Relaxed point defects in Mg2SiO4 (Pnma)

Each is one defect in a periodic cell, named by the atoms that it adds and removes. Nearby atoms may have rearranged, and its site needn't be the most stable one. Unless it was free, the lattice is the bulk crystal's, which may come from another functional.

One Si vacancy (Mg32O64Si15, charge +1, atomic moments summing to 0.8 μB), loosely relaxed in r2SCAN:
111
Lattice="0 -5.9748 -9.5043 0 5.9748 -9.5043 10.1837 -5.9748 0" pbc="T T T"
O 1.744 -0.188 -17.633
Si 1.007 -1.493 -16.966
Mg 5.117 -3.013 -16.657
Si 9.236 -4.478 -16.28
O 8.529 -5.781 -15.569
O 8.521 -3.177 -15.577
O 0.547 1.5 -15.559
O 5.995 -1.44 -15.548
O 5.657 -4.483 -15.325
O 3.463 -3.155 -15.318
O 0.995 -1.493 -15.345
Si 4.154 -4.469 -14.614
Mg 0.053 -2.983 -14.262
Mg 0.002 -0.001 -14.254
Mg 7.38 -4.498 -14.22
Mg 2.832 -1.524 -14.21
Si 6.048 -1.48 -13.926
O 6.767 -6.237 -13.227
O 6.783 -2.77 -13.23
O 4.565 -1.52 -13.19
O 9.248 -4.482 -13.142
O 4.19 -4.487 -12.995
O 9.637 -7.487 -12.944
O 1.679 -2.798 -12.92
O 1.651 -0.209 -12.947
Si 0.946 -1.5 -12.222
Mg 2.23 1.484 -11.971
Mg 5.103 -5.997 -11.897
Mg 2.304 -4.484 -11.901
Mg 5.134 -3.008 -11.884
Mg 5.119 -0.046 -11.885
Mg 7.927 -7.454 -11.838
Mg 7.943 -1.502 -11.838
Si 9.229 -4.475 -11.524
O 8.547 -9.156 -10.828
O 6.049 -7.495 -10.801
O 8.524 -5.777 -10.814
O 0.589 -4.474 -10.786
O 8.529 -3.175 -10.808
O 6.075 -1.499 -10.797
O 0.549 1.499 -10.823
O 3.461 -5.793 -10.551
O 5.668 -4.501 -10.574
O 0.926 -1.489 -10.608
O 3.437 0.191 -10.628
O 5.648 1.477 -10.608
O 3.446 2.774 -10.646
O 0.952 4.487 -10.607
O 3.468 -3.192 -10.542
Si 4.142 1.483 -9.901
Si 4.177 -4.496 -9.849
Mg 2.825 -7.501 -9.583
Mg 2.807 -1.478 -9.582
Mg 0.044 -5.964 -9.476
Mg 7.369 -4.481 -9.46
Mg 0.009 -2.976 -9.483
Mg 0.002 0.013 -9.502
Mg 7.386 1.487 -9.481
Mg 0.011 2.996 -9.496
Si 6.063 -7.492 -9.183
Si 6.074 -1.48 -9.18
O 6.774 -8.778 -8.455
O 4.545 -7.525 -8.496
O 4.548 -1.419 -8.526
O 6.789 -0.196 -8.453
O 9.272 -10.454 -8.393
O 6.718 -6.175 -8.443
O 9.238 -4.469 -8.388
O 6.719 -2.797 -8.438
O 4.172 1.498 -8.282
O 9.636 -7.447 -8.182
O 4.234 -4.498 -8.212
O 1.672 -2.77 -8.186
O 9.682 -1.478 -8.157
O 1.668 -0.176 -8.203
O 1.688 3.182 -8.2
Si 0.958 -1.467 -7.481
Mg 4.977 -6.075 -7.208
Mg 4.933 -2.864 -7.226
Mg 5.103 0.024 -7.155
Mg 2.289 1.496 -7.186
Mg 7.917 -7.462 -7.091
Mg 2.292 -4.412 -7.077
Mg 7.92 -1.488 -7.089
Si 9.226 -4.468 -6.773
O 3.336 -2.943 -6.077
O 5.996 -1.542 -6.058
O 0.549 1.5 -6.083
O 8.49 -5.749 -6.043
O 8.515 -3.179 -6.037
O 0.917 -1.468 -5.864
O 3.436 0.221 -5.833
O 3.564 -5.659 -5.711
O 4.362 -4.643 -4.981
Mg 10.176 -8.95 -4.75
Mg 2.816 -1.466 -4.792
Mg 0.052 0.005 -4.752
Mg 7.566 -4.5 -4.558
Si 6.029 -1.542 -4.439
O 6.695 -2.887 -3.766
O 6.739 -6.131 -3.735
O 4.54 -1.518 -3.715
O 4.118 -4.616 -3.582
O 9.339 -4.481 -3.617
O 1.661 -2.789 -3.451
O 9.651 -7.451 -3.428
O 1.683 -0.186 -3.426
Si 0.971 -1.489 -2.724
Mg 5.098 -3.005 -2.419
Si 9.285 -4.482 -1.997
O 8.555 -5.78 -1.316
